Relaxed point defects in Rb2MgZn2Sn2S8 (C2)

Each is one defect in a periodic cell, named by the atoms that it adds and removes. Nearby atoms may have rearranged, and its site needn't be the most stable one. Unless it was free, the lattice is the bulk crystal's, which may come from another functional.

One interstitial Zn atom (Mg4Rb8S32Sn8Zn9, charge +1, atomic moments summing to 0.7 μB), relaxed in r2SCAN:
61
Lattice="10.8078 0 0.0046 5.399 0 10.814 2.6995 -12.7277 5.407" pbc="T T T"
S 3.848 -1.383 1.35
S 9.359 -1.396 1.309
Sn 5.3 -2.83 2.632
Zn 8.074 -0.009 2.699
Sn 10.837 -2.828 2.753
S 3.999 -8.463 4.033
S 9.392 -8.451 4.031
Rb 6.708 -6.364 4.048
S 9.385 -4.243 4.048
S 12.277 -1.387 4.033
Rb 12.12 -6.378 4.053
S 4.007 -4.277 4.06
S 6.788 -1.389 4.085
Sn 10.818 -9.902 5.342
Sn 5.377 -9.917 5.373
Zn 13.482 -2.868 5.421
Zn 8.134 -2.873 5.474
Mg 10.844 -0.058 5.469
Rb 9.422 -6.389 6.745
S 6.726 -4.265 6.722
S 12.128 -4.292 6.731
S 4.092 -11.362 6.832
S 9.369 -11.376 6.828
S 6.738 -8.486 6.76
S 12.151 -8.483 6.795
Rb 4.028 -6.367 6.751
S 3.888 -1.416 6.796
S 9.324 -1.392 6.809
Zn 13.563 -9.87 8.024
Sn 5.366 -2.812 8.097
Sn 10.767 -2.848 8.106
Zn 7.984 -9.877 8.17
S 6.642 -11.359 9.364
S 12.17 -11.359 9.373
S 9.39 -8.489 9.404
S 14.806 -8.481 9.439
Rb 6.708 -6.369 9.444
S 6.843 -1.415 9.398
S 12.216 -1.395 9.397
Rb 12.121 -6.392 9.456
S 9.402 -4.295 9.473
S 14.814 -4.267 9.472
Zn 13.403 -2.883 10.727
Mg 10.686 -0.064 10.729
Sn 16.16 -9.917 10.826
Zn 8.052 -2.867 10.78
Mg 7.992 -12.684 10.88
Sn 10.715 -9.904 10.865
S 6.712 -4.269 12.138
S 12.152 -4.259 12.143
S 6.738 -8.47 12.166
S 12.153 -8.458 12.17
Rb 9.422 -6.377 12.151
Rb 14.833 -6.366 12.15
S 9.441 -11.378 12.308
S 14.861 -11.327 12.288
Zn 8.069 -9.885 13.511
Zn 13.473 -9.873 13.511
S 17.495 -11.373 14.71
S 12.076 -11.324 14.725
Mg 8.139 -12.684 16.127

One interstitial Sn atom (Mg4Rb8S32Sn9Zn8, charge +4), loosely relaxed in r2SCAN:
61
Lattice="10.8078 0 0.0046 5.399 0 10.814 2.6995 -12.7277 5.407" pbc="T T T"
Mg 0.153 -0.09 0.133
S 3.944 -1.383 1.407
S 9.368 -1.355 1.423
Sn 5.425 -2.791 2.677
Sn 10.819 -2.84 2.673
S 6.908 -1.381 3.946
S 12.284 -1.354 3.918
S 4.04 -8.457 4.031
S 9.484 -8.517 3.995
Rb 12.179 -6.378 4.023
Rb 6.769 -6.326 4.029
S 9.477 -4.25 4.077
S 4.08 -4.236 4.067
Zn 13.353 -2.933 5.173
Mg 10.709 -0.091 5.228
Zn 8.117 -2.809 5.34
Sn 5.398 -9.887 5.412
Mg 7.985 -12.607 5.515
Sn 10.704 -9.838 5.549
S 6.808 -8.466 6.742
S 12.213 -8.458 6.737
Rb 9.459 -6.35 6.741
Rb 4.096 -6.337 6.739
S 6.78 -4.204 6.707
S 12.227 -4.193 6.743
S 4.088 -1.39 6.69
S 9.305 -1.311 6.769
S 9.529 -11.383 6.914
S 4.129 -11.299 6.885
Sn 10.669 -2.857 7.942
Zn 8.125 -9.865 8.098
Zn 13.53 -9.881 8.099
Sn 5.576 -2.851 8.226
S 6.722 -11.388 9.273
S 12.119 -11.298 9.304
S 9.448 -8.462 9.441
Rb 6.789 -6.353 9.436
Rb 12.162 -6.34 9.444
S 14.831 -4.19 9.433
S 6.951 -1.312 9.403
S 14.846 -8.455 9.452
S 9.472 -4.209 9.464
S 12.168 -1.399 9.487
Sn 5.546 -9.835 10.63
Mg 8.274 -12.61 10.668
Sn 10.851 -9.886 10.778
Zn 8.131 -2.811 10.827
Zn 13.659 -2.907 10.961
S 14.826 -11.302 12.137
Rb 9.478 -6.334 12.148
S 6.769 -4.248 12.092
S 12.166 -4.238 12.105
S 9.586 -11.352 12.245
S 6.768 -8.52 12.184
S 12.219 -8.461 12.158
Rb 14.877 -6.368 12.152
Zn 8.306 -9.801 13.349
Sn 16.235 -12.713 13.499
Zn 13.327 -9.797 13.671
S 12.058 -11.359 14.758
S 17.64 -11.3 14.857

One interstitial Sn atom (Mg4Rb8S32Sn9Zn8, charge +2), loosely relaxed in r2SCAN:
61
Lattice="10.8078 0 0.0046 5.399 0 10.814 2.6995 -12.7277 5.407" pbc="T T T"
Mg 0.201 -0.063 0.178
S 4 -1.364 1.368
S 9.407 -1.38 1.404
Sn 5.46 -2.804 2.641
Sn 10.838 -2.865 2.665
S 4.087 -4.321 3.926
S 6.953 -1.418 3.933
S 9.447 -8.509 4.047
Rb 12.17 -6.404 4.025
Rb 6.784 -6.338 4.033
S 9.491 -4.297 4.043
S 12.282 -1.415 3.964
S 4.07 -8.424 4.059
Zn 2.666 -2.986 5.209
Mg 10.651 -0.063 5.165
Zn 8.14 -2.87 5.35
Mg 8.076 -12.652 5.394
Sn 5.39 -9.874 5.464
Sn 10.714 -9.814 5.612
S 4.246 -1.752 6.509
Rb 4.093 -6.308 6.719
S 6.903 -4.338 6.739
S 12.208 -4.246 6.712
S 9.336 -1.361 6.736
S 6.794 -8.45 6.791
S 12.157 -8.356 6.833
Rb 9.487 -6.345 6.773
S 9.441 -11.353 6.92
S 4.157 -11.273 6.985
Sn 10.803 -2.786 7.983
Zn 13.486 -9.828 8.12
Zn 8.04 -9.898 8.161
Sn 5.596 -2.933 8.158
S 12.013 -11.266 9.256
S 12.31 -1.298 9.342
S 6.663 -11.386 9.403
S 14.839 -8.381 9.414
S 9.527 -4.175 9.449
S 14.875 -4.245 9.449
S 6.917 -1.355 9.39
S 9.385 -8.466 9.463
Rb 6.786 -6.389 9.475
Rb 12.153 -6.32 9.469
Mg 8.246 -12.723 10.71
Sn 5.362 -9.858 10.723
Sn 10.783 -9.884 10.809
Zn 8.167 -2.802 10.803
Zn 13.633 -2.821 10.822
S 14.476 -11.139 12.024
Rb 9.444 -6.352 12.113
S 6.797 -4.255 12.076
S 12.223 -4.21 12.06
S 6.704 -8.562 12.232
S 12.102 -8.397 12.176
Rb 14.86 -6.372 12.16
S 9.503 -11.344 12.274
Sn 16.519 -12.437 13.187
Zn 8.201 -9.848 13.519
Zn 13.306 -9.78 13.625
S 12.031 -11.324 14.786
S 17.75 -11.144 15.171

One interstitial Sn atom (Mg4Rb8S32Sn9Zn8, charge +3, atomic moments summing to 0.7 μB), relaxed in r2SCAN:
61
Lattice="10.8078 0 0.0046 5.399 0 10.814 2.6995 -12.7277 5.407" pbc="T T T"
Mg 0.167 -0.066 0.137
S 3.926 -1.4 1.427
S 9.386 -1.374 1.403
Sn 5.424 -2.811 2.681
Sn 10.828 -2.845 2.682
S 6.927 -1.399 3.929
S 9.485 -8.501 4.004
S 4.065 -8.426 4.025
Rb 12.179 -6.369 4.03
Rb 6.78 -6.338 4.033
S 4.067 -4.269 4.042
S 12.276 -1.375 3.957
S 9.479 -4.266 4.067
Zn 2.619 -2.911 5.242
Mg 10.689 -0.066 5.222
Zn 8.124 -2.831 5.344
Sn 5.406 -9.871 5.408
Mg 7.971 -12.632 5.512
Sn 10.747 -9.829 5.532
S 4.165 -1.499 6.593
S 6.81 -8.452 6.747
Rb 9.469 -6.36 6.737
Rb 4.09 -6.328 6.727
S 6.818 -4.254 6.711
S 12.204 -4.207 6.747
S 12.201 -8.417 6.769
S 9.315 -1.338 6.766
S 9.517 -11.361 6.885
S 4.156 -11.284 6.904
Sn 10.676 -2.865 7.993
Zn 8.126 -9.862 8.094
Zn 13.529 -9.858 8.094
Sn 5.572 -2.866 8.179
S 6.728 -11.363 9.297
S 12.092 -11.284 9.277
S 9.439 -8.446 9.437
S 14.857 -8.415 9.417
Rb 6.779 -6.36 9.44
S 14.848 -4.207 9.429
S 6.936 -1.338 9.403
Rb 12.16 -6.328 9.452
S 9.431 -4.254 9.461
S 12.089 -1.494 9.572
Sn 5.5 -9.829 10.649
Mg 8.283 -12.632 10.662
Sn 10.838 -9.872 10.772
Zn 8.126 -2.83 10.826
Zn 13.63 -2.909 10.93
S 14.72 -11.202 12.055
Rb 9.467 -6.337 12.143
S 6.767 -4.264 12.103
S 12.18 -4.265 12.129
S 9.567 -11.33 12.239
S 6.762 -8.502 12.178
S 12.185 -8.431 12.154
Rb 14.877 -6.369 12.153
Zn 8.275 -9.796 13.389
Sn 16.233 -12.703 13.496
Zn 13.371 -9.799 13.609
S 12.077 -11.331 14.756
S 17.736 -11.199 14.949

One interstitial Sn atom (Mg4Rb8S32Sn9Zn8, charge +1, atomic moments summing to 0.7 μB), loosely relaxed in r2SCAN:
61
Lattice="10.8078 0 0.0046 5.399 0 10.814 2.6995 -12.7277 5.407" pbc="T T T"
Mg 0.227 -0.078 0.204
S 3.99 -1.377 1.275
S 9.444 -1.36 1.467
Sn 5.42 -2.794 2.599
Sn 10.844 -2.88 2.703
S 4.082 -4.318 3.908
S 6.893 -1.417 3.908
S 9.458 -8.532 4.042
Rb 12.166 -6.417 4.017
Rb 6.78 -6.325 4.008
S 9.448 -4.324 4.017
S 12.288 -1.433 3.996
S 4.112 -8.396 4.064
Zn 2.631 -3.045 5.243
Mg 10.611 -0.114 5.188
Zn 8.093 -2.888 5.309
Mg 5.527 -0.009 5.332
Sn 5.408 -9.874 5.467
Sn 10.736 -9.819 5.622
S 4.196 -1.752 6.528
S 12.172 -4.351 6.647
Rb 4.072 -6.303 6.727
S 6.836 -4.357 6.699
S 9.224 -1.394 6.655
S 6.8 -8.433 6.786
S 12.157 -8.345 6.848
Rb 9.471 -6.333 6.755
S 9.442 -11.329 6.942
S 4.183 -11.265 6.999
Sn 10.778 -2.795 8.045
Zn 13.501 -9.814 8.12
Sn 5.575 -2.939 8.144
Zn 8.047 -9.873 8.165
S 12.043 -11.259 9.257
S 6.685 -11.375 9.402
S 14.843 -8.389 9.438
S 9.371 -4.34 9.442
S 6.901 -1.377 9.392
S 12.545 -1.1 9.418
S 9.394 -8.456 9.475
Rb 6.75 -6.401 9.475
Rb 12.132 -6.273 9.452
S 14.869 -4.232 9.469
Sn 16.166 -9.887 10.747
Sn 10.8 -9.886 10.801
Zn 8.152 -2.88 10.766
Zn 13.658 -2.729 10.813
S 14.492 -11.195 12.039
S 12.224 -4.156 12.012
Rb 14.848 -6.353 12.146
Rb 9.447 -6.341 12.107
S 6.775 -4.278 12.105
S 6.699 -8.557 12.233
S 12.12 -8.397 12.17
S 9.505 -11.322 12.274
Sn 16.629 -12.359 13.225
Zn 8.232 -9.803 13.515
Zn 13.326 -9.803 13.602
S 12.05 -11.324 14.793
S 17.843 -11.082 15.224
Mg 13.545 -12.653 16.186

S in place of one Rb atom (Mg4Rb7S33Sn8Zn8, charge +1), loosely relaxed in r2SCAN:
60
Lattice="10.8078 0 0.0046 5.399 0 10.814 2.6995 -12.7277 5.407" pbc="T T T"
S 3.951 -1.357 1.38
S 9.316 -1.308 1.393
Sn 5.385 -2.791 2.705
Sn 10.781 -2.717 2.686
Rb 12.002 -6.045 3.88
S 9.459 -8.377 4.036
S 4.027 -4.249 4.049
S 9.374 -4.157 4.028
S 12.272 -1.371 4.035
S 6.842 -1.334 3.986
Rb 6.605 -6.288 4.22
S 3.994 -8.662 4.271
Sn 10.693 -9.994 5.247
Zn 2.725 -2.853 5.414
Zn 8.083 -2.747 5.422
Mg 5.428 -0.016 5.435
Mg 10.866 -0.027 5.486
Sn 5.619 -10.081 5.651
S 3.058 -7.682 5.819
Rb 9.462 -6.247 6.735
S 12.171 -4.256 6.734
S 6.768 -4.186 6.719
S 12.344 -8.706 6.789
S 3.933 -1.361 6.781
S 9.362 -1.343 6.834
S 4.133 -11.442 6.931
S 9.547 -11.314 6.864
S 6.849 -8.469 6.852
Sn 5.365 -2.806 8.086
Sn 10.814 -2.807 8.091
Zn 8.204 -9.852 8.189
Zn 13.718 -10.085 8.371
Rb 6.629 -6.281 9.341
S 6.843 -1.334 9.346
S 6.79 -11.263 9.424
S 9.609 -8.413 9.385
Rb 12.296 -6.288 9.37
S 12.282 -1.379 9.384
S 12.133 -11.352 9.463
S 14.871 -8.458 9.494
S 9.428 -4.228 9.457
S 14.818 -4.211 9.476
Zn 8.094 -2.758 10.747
Zn 13.507 -2.81 10.813
Mg 10.864 -0.076 10.826
Mg 5.423 -0.049 10.806
Sn 5.432 -9.874 10.85
Sn 10.844 -9.865 10.862
Rb 9.428 -6.238 12.091
S 12.151 -4.225 12.145
S 6.713 -4.146 12.074
S 6.803 -8.381 12.18
Rb 14.793 -6.276 12.15
S 9.511 -11.283 12.299
S 14.907 -11.259 12.314
S 12.068 -8.396 12.331
Zn 7.944 -9.974 13.357
Zn 13.493 -9.829 13.522
S 17.533 -11.362 14.749
S 12.182 -11.339 14.806

S in place of one Rb atom (Mg4Rb7S33Sn8Zn8, charge -1), relaxed in r2SCAN:
60
Lattice="10.8078 0 0.0046 5.399 0 10.814 2.6995 -12.7277 5.407" pbc="T T T"
S 3.951 -1.394 1.306
S 9.399 -1.312 1.472
Sn 5.441 -2.764 2.629
Sn 10.831 -2.815 2.698
S 12.262 -1.297 3.92
S 4.053 -8.522 4.005
S 4.091 -4.183 3.967
S 6.889 -1.382 4.008
S 9.45 -8.51 4.068
Rb 12.331 -6.476 4.117
S 9.486 -4.258 4.093
Rb 6.58 -6.353 4.23
Zn 2.823 -2.684 5.181
Sn 10.812 -9.988 5.421
Sn 5.395 -9.913 5.422
Zn 8.103 -2.842 5.414
Mg 5.443 -0.045 5.437
S 12.172 -4.192 6.451
S 12.169 -8.548 6.75
S 6.806 -4.267 6.75
S 4.105 -11.37 6.838
S 6.801 -8.532 6.796
Rb 9.489 -6.422 6.763
S 3.928 -1.421 6.788
S 9.434 -1.441 6.799
S 9.49 -11.398 6.875
S 13.804 -5.325 6.86
Zn 8.11 -9.952 8.129
Zn 13.53 -9.918 8.09
Sn 5.299 -2.946 8.081
Sn 10.873 -2.801 8.19
Rb 6.584 -6.399 9.327
S 6.737 -11.4 9.402
S 12.128 -11.338 9.385
Rb 12.286 -6.436 9.443
S 6.801 -1.476 9.356
S 9.442 -8.497 9.455
S 14.87 -8.533 9.455
S 9.482 -4.297 9.47
S 12.303 -1.359 9.48
S 14.869 -4.193 9.726
Mg 13.525 -12.726 10.819
Sn 5.405 -9.962 10.821
Sn 10.817 -9.924 10.829
Zn 8.076 -2.861 10.76
Mg 5.44 -0.04 10.772
Zn 13.543 -2.745 10.936
Rb 9.477 -6.363 12.119
S 6.782 -8.515 12.171
S 12.176 -8.467 12.194
S 6.799 -4.275 12.175
S 12.222 -4.248 12.162
S 9.524 -11.37 12.271
S 14.898 -11.362 12.294
Rb 14.884 -6.411 12.266
Zn 8.114 -9.941 13.519
Zn 13.505 -9.9 13.531
S 17.521 -11.39 14.757
S 12.102 -11.333 14.76
Mg 13.486 -12.699 16.199

S in place of one Rb atom (Mg4Rb7S33Sn8Zn8, charge -3), loosely relaxed in r2SCAN:
60
Lattice="10.8078 0 0.0046 5.399 0 10.814 2.6995 -12.7277 5.407" pbc="T T T"
S 3.88 -1.36 1.339
S 9.391 -1.331 1.497
Sn 5.418 -2.739 2.59
Sn 10.821 -2.817 2.764
S 4.05 -8.566 3.908
S 4.118 -4.201 3.9
S 6.843 -1.32 3.934
S 9.404 -8.47 4.054
Rb 12.415 -6.445 4.143
S 9.443 -4.202 4.177
S 12.257 -1.474 4.162
Rb 6.462 -6.306 4.356
Sn 10.738 -9.973 5.417
Sn 5.364 -9.894 5.398
Zn 2.819 -2.989 5.416
Zn 8.129 -2.64 5.449
Mg 5.388 -0.048 5.38
Mg 10.748 -0.013 5.44
S 12.15 -8.527 6.679
S 3.679 -6.146 6.733
S 12.905 -4.744 6.748
S 6.835 -4.119 6.716
S 9.415 -11.416 6.839
S 4.065 -11.328 6.838
S 6.79 -8.536 6.775
Rb 9.563 -6.293 6.786
S 3.945 -1.41 6.778
S 9.207 -1.159 6.84
Sn 10.83 -2.915 7.865
Zn 8.084 -9.957 8.111
Zn 13.511 -9.83 8.064
Sn 5.363 -2.843 8.108
Rb 6.472 -6.318 9.183
S 12.146 -11.288 9.346
S 6.682 -11.369 9.383
S 9.428 -8.489 9.405
Rb 12.36 -6.343 9.372
S 6.8 -1.398 9.443
S 12.182 -1.389 9.436
S 14.868 -8.502 9.452
S 9.358 -4.308 9.517
S 14.876 -4.118 9.669
Mg 10.736 -0.036 10.734
Sn 10.795 -9.91 10.79
Sn 16.168 -9.944 10.83
Zn 8.08 -2.889 10.773
Zn 13.471 -2.687 10.834
Mg 16.178 -0.011 10.813
Rb 9.452 -6.333 12.057
S 9.443 -11.332 12.197
S 6.741 -8.48 12.153
S 12.155 -8.447 12.152
S 6.74 -4.274 12.212
S 12.231 -4.224 12.151
S 14.852 -11.339 12.291
Rb 14.858 -6.336 12.285
Zn 8.047 -9.945 13.484
Zn 13.466 -9.872 13.523
S 12.066 -11.311 14.748
S 17.471 -11.377 14.755

S in place of one Rb atom (Mg4Rb7S33Sn8Zn8, charge -2, atomic moments summing to 0.7 μB), relaxed in r2SCAN:
60
Lattice="10.8078 0 0.0046 5.399 0 10.814 2.6995 -12.7277 5.407" pbc="T T T"
S 3.903 -1.376 1.353
S 9.403 -1.326 1.504
Sn 5.438 -2.754 2.612
Sn 10.835 -2.822 2.744
S 4.113 -4.223 3.9
S 4.042 -8.53 3.951
Rb 12.325 -6.511 4.035
S 6.866 -1.357 3.982
S 9.408 -8.482 4.052
S 12.268 -1.428 4.091
S 9.495 -4.228 4.177
Rb 6.537 -6.319 4.28
Zn 2.827 -2.914 5.318
Sn 10.752 -9.982 5.407
Sn 5.365 -9.888 5.41
Mg 5.394 -0.042 5.392
Mg 10.775 -0.014 5.433
Zn 8.142 -2.72 5.461
S 12.659 -4.671 6.555
S 12.131 -8.533 6.698
S 6.83 -4.179 6.734
S 4.073 -11.335 6.843
S 6.775 -8.51 6.786
Rb 9.51 -6.342 6.782
S 3.463 -5.921 6.769
S 3.933 -1.434 6.766
S 9.432 -11.39 6.864
S 9.308 -1.275 6.857
Sn 10.898 -2.864 8.032
Zn 8.085 -9.927 8.119
Zn 13.5 -9.857 8.07
Sn 5.354 -2.868 8.096
Rb 6.514 -6.333 9.261
S 6.696 -11.368 9.377
S 12.135 -11.31 9.363
S 9.43 -8.479 9.43
S 14.848 -8.5 9.449
Rb 12.292 -6.356 9.365
S 6.797 -1.418 9.417
S 9.407 -4.28 9.509
S 12.231 -1.337 9.496
S 14.813 -4.136 9.621
Sn 10.799 -9.913 10.802
Sn 16.171 -9.944 10.813
Zn 8.084 -2.867 10.776
Mg 16.197 -0.012 10.808
Zn 13.511 -2.688 10.882
S 6.757 -8.492 12.136
Rb 9.467 -6.336 12.072
S 9.477 -11.355 12.222
S 12.153 -8.445 12.164
Rb 14.845 -6.354 12.249
S 6.741 -4.277 12.169
S 12.244 -4.225 12.154
S 14.862 -11.339 12.284
Zn 8.078 -9.937 13.486
Zn 13.468 -9.877 13.518
S 17.495 -11.373 14.749
S 12.071 -11.308 14.762
Mg 13.433 -12.723 16.19

S in place of one Mg atom (Mg3Rb8S33Sn8Zn8, charge +2), loosely relaxed in r2SCAN:
60
Lattice="10.8078 0 0.0046 5.399 0 10.814 2.6995 -12.7277 5.407" pbc="T T T"
S 10.686 -0.01 0.072
S 9.375 -1.137 1.254
S 3.905 -1.382 1.354
Sn 5.374 -2.789 2.648
Sn 10.917 -2.736 2.718
S 6.875 -1.376 3.909
Rb 6.752 -6.383 4.026
S 4.028 -4.258 4.004
S 9.437 -4.142 3.951
S 12.292 -1.306 4.029
S 9.521 -8.587 4.089
S 3.998 -8.537 4.11
Rb 12.151 -6.371 4.058
Mg 5.409 -0.015 5.323
Zn 2.706 -2.845 5.364
Zn 8.07 -2.805 5.351
Sn 5.42 -9.933 5.466
Sn 10.731 -9.952 5.623
Rb 9.465 -6.339 6.741
S 6.772 -4.291 6.652
S 12.163 -4.251 6.707
S 3.945 -1.381 6.724
S 6.791 -8.461 6.781
S 12.196 -8.515 6.815
Rb 4.052 -6.364 6.759
S 9.299 -1.39 6.779
S 9.427 -11.412 6.965
S 4.147 -11.289 7.056
Sn 5.395 -2.83 7.975
Sn 10.765 -2.815 8.043
Zn 8.068 -9.873 8.177
Zn 13.521 -9.859 8.25
S 6.892 -1.41 9.226
S 12.209 -1.332 9.316
S 6.659 -11.327 9.358
S 12.142 -11.343 9.415
S 9.444 -8.477 9.479
S 14.873 -8.435 9.539
Rb 6.763 -6.366 9.468
Rb 12.158 -6.373 9.473
S 9.448 -4.258 9.452
S 14.866 -4.205 9.451
Zn 13.35 -2.868 10.572
Zn 8.113 -2.799 10.72
Sn 10.808 -9.929 10.84
Mg 10.772 -0.015 10.807
Mg 13.518 -12.711 10.892
Sn 16.206 -9.931 10.879
S 6.732 -4.163 12.075
S 12.217 -4.185 12.102
S 9.517 -11.424 12.242
S 12.162 -8.491 12.225
Rb 9.447 -6.359 12.161
Rb 14.87 -6.341 12.181
S 6.79 -8.561 12.293
S 14.936 -11.356 12.361
Zn 8.271 -9.924 13.455
Zn 13.478 -9.935 13.552
S 12.072 -11.356 14.798
S 17.571 -11.616 15.011

S in place of one Mg atom (Mg3Rb8S33Sn8Zn8, charge +4), loosely relaxed in r2SCAN:
60
Lattice="10.8078 0 0.0046 5.399 0 10.814 2.6995 -12.7277 5.407" pbc="T T T"
S 9.392 -1.269 1.149
S 3.954 -1.37 1.445
Sn 5.417 -2.866 2.665
Sn 10.876 -2.753 2.735
S 6.891 -1.36 3.835
Rb 6.751 -6.338 4
S 4.022 -4.28 4.025
S 9.389 -4.102 4.002
S 12.245 -1.308 4.026
S 9.595 -8.67 4.084
Rb 12.169 -6.427 4.066
S 3.971 -8.755 4.208
Mg 5.274 -0.101 5.09
Zn 13.439 -2.876 5.325
Zn 8.071 -2.693 5.384
Sn 5.616 -9.907 5.515
Mg 10.789 -0.017 5.524
Sn 10.843 -10.043 5.589
S 3.816 -1.299 6.62
S 6.889 -8.282 6.699
Rb 4.047 -6.356 6.735
Rb 9.515 -6.295 6.706
S 12.114 -4.237 6.704
S 6.747 -4.105 6.734
S 12.347 -8.668 6.813
S 9.237 -1.31 6.878
S 9.441 -11.406 6.97
S 4.819 -11.269 7.59
Sn 5.192 -2.758 7.92
Zn 8.222 -9.686 7.962
Sn 10.739 -2.784 8.052
Zn 13.604 -9.856 8.39
S 6.369 -11.049 9.006
S 12.215 -1.34 9.311
S 12.201 -11.394 9.374
Rb 12.097 -6.35 9.442
S 9.367 -4.202 9.448
S 14.831 -4.2 9.414
S 9.467 -8.471 9.46
Rb 6.76 -6.298 9.459
S 6.544 -1.17 9.474
S 14.811 -8.293 9.597
Zn 13.347 -2.868 10.597
Sn 10.827 -9.981 10.774
Mg 10.815 -0.053 10.823
S 16.122 -0.138 10.764
Sn 16.059 -9.777 10.967
Zn 8.277 -2.928 10.995
S 9.365 -11.488 12.003
S 6.699 -4.191 12.1
S 12.182 -4.242 12.06
Rb 9.464 -6.425 12.176
Rb 14.835 -6.288 12.241
S 6.863 -8.6 12.251
S 12.13 -8.592 12.252
S 14.97 -11.385 12.355
Zn 8.309 -10.044 13.427
Zn 13.487 -9.988 13.592
S 12.068 -11.428 14.82
S 17.535 -11.774 14.908

S in place of one Mg atom (Mg3Rb8S33Sn8Zn8, charge -2), loosely relaxed in r2SCAN:
60
Lattice="10.8078 0 0.0046 5.399 0 10.814 2.6995 -12.7277 5.407" pbc="T T T"
S 9.509 -0.06 0.16
S 3.984 -1.442 1.378
S 9.049 -1.494 1.606
Sn 5.396 -2.83 2.731
Sn 10.857 -2.789 2.704
S 4.155 -8.367 4.02
S 9.501 -8.519 4.113
Rb 6.83 -6.381 4.072
Rb 12.161 -6.443 4.067
S 4.037 -4.297 4.081
S 9.484 -4.27 4.087
S 6.795 -1.431 4.111
S 12.325 -1.405 4.053
Mg 8.098 -12.714 5.407
Sn 10.98 -10.171 5.381
Sn 5.421 -9.916 5.435
Zn 2.744 -2.857 5.445
Zn 8.111 -2.887 5.436
Mg 10.813 -0.001 5.354
S 12.213 -8.549 6.731
Rb 9.505 -6.434 6.737
S 4.148 -11.337 6.775
S 6.764 -8.376 6.78
Rb 4.061 -6.351 6.762
S 6.756 -4.278 6.766
S 12.183 -4.282 6.753
S 3.981 -1.425 6.834
S 9.378 -1.407 6.763
S 9.375 -11.282 6.882
Zn 13.643 -9.932 8.014
Zn 8.079 -9.81 8.096
Sn 10.803 -2.821 8.109
Sn 5.485 -2.749 8.21
S 12.171 -11.327 9.29
S 6.744 -11.282 9.402
S 9.497 -8.433 9.436
S 14.866 -8.441 9.442
Rb 12.201 -6.399 9.434
Rb 6.765 -6.323 9.429
S 12.251 -1.427 9.437
S 9.48 -4.322 9.46
S 14.857 -4.263 9.501
S 6.895 -1.406 9.512
Sn 5.413 -9.871 10.827
Sn 10.886 -9.911 10.751
Zn 8.106 -2.868 10.77
Zn 13.465 -2.915 10.816
Mg 8.09 -12.686 10.887
S 12.212 -8.451 12.15
S 6.803 -8.332 12.065
S 9.56 -11.26 12.227
S 14.837 -11.292 12.202
Rb 9.484 -6.365 12.152
Rb 14.878 -6.367 12.202
S 6.802 -4.292 12.179
S 12.127 -4.328 12.188
Zn 8.223 -9.719 13.46
Zn 13.558 -9.846 13.569
S 17.492 -11.124 14.311
S 12.145 -11.297 14.757

S in place of one Mg atom (Mg3Rb8S33Sn8Zn8, charge -4), loosely relaxed in r2SCAN:
60
Lattice="10.8078 0 0.0046 5.399 0 10.814 2.6995 -12.7277 5.407" pbc="T T T"
S 8.666 -1.298 1.037
S 4.03 -1.453 1.35
Sn 10.847 -2.487 2.504
Sn 5.37 -2.851 2.739
Rb 12.099 -6.188 4.038
S 6.818 -1.442 4.036
S 4.067 -8.427 4.059
S 9.434 -8.376 4.056
Rb 6.731 -6.34 4.124
S 9.338 -4.405 4.1
S 4.053 -4.293 4.137
S 12.661 -1.285 4.211
Mg 10.992 -0.054 5.331
Sn 10.856 -9.866 5.363
Zn 8.022 -3.044 5.38
Sn 5.354 -9.931 5.478
Mg 5.368 -0.072 5.464
Zn 2.795 -2.801 5.581
S 9.367 -1.431 6.499
Rb 9.405 -6.35 6.725
S 12.174 -4.303 6.736
S 9.447 -11.196 6.838
S 6.738 -8.401 6.797
S 12.164 -8.392 6.792
Rb 4.056 -6.281 6.773
S 4.051 -11.305 6.852
S 6.661 -4.221 6.906
S 4.063 -1.404 6.985
Sn 10.639 -2.859 7.945
Zn 13.565 -9.86 8.057
Zn 8.095 -9.8 8.116
Sn 5.48 -2.614 8.575
S 7.504 -1.465 9.251
S 12.08 -1.492 9.257
S 6.789 -11.254 9.417
S 12.197 -11.312 9.378
S 9.544 -4.443 9.39
S 9.491 -8.45 9.482
S 14.852 -8.429 9.493
Rb 12.17 -6.416 9.452
Rb 6.738 -6.321 9.46
S 14.737 -4.375 9.49
Zn 13.224 -3.041 10.665
Sn 10.828 -9.954 10.827
Sn 16.214 -9.887 10.846
Zn 8.191 -2.989 10.782
S 15.896 -1.265 10.795
Mg 10.894 -0.037 10.81
S 6.903 -4.384 12.09
S 12.161 -8.465 12.189
S 6.755 -8.414 12.181
Rb 9.43 -6.425 12.194
Rb 14.88 -6.222 12.218
S 12.008 -4.401 12.164
S 9.462 -11.303 12.273
S 14.872 -11.269 12.288
Zn 8.054 -9.856 13.587
Zn 13.527 -9.826 13.568
S 12.181 -11.259 14.838
S 17.528 -11.248 14.797
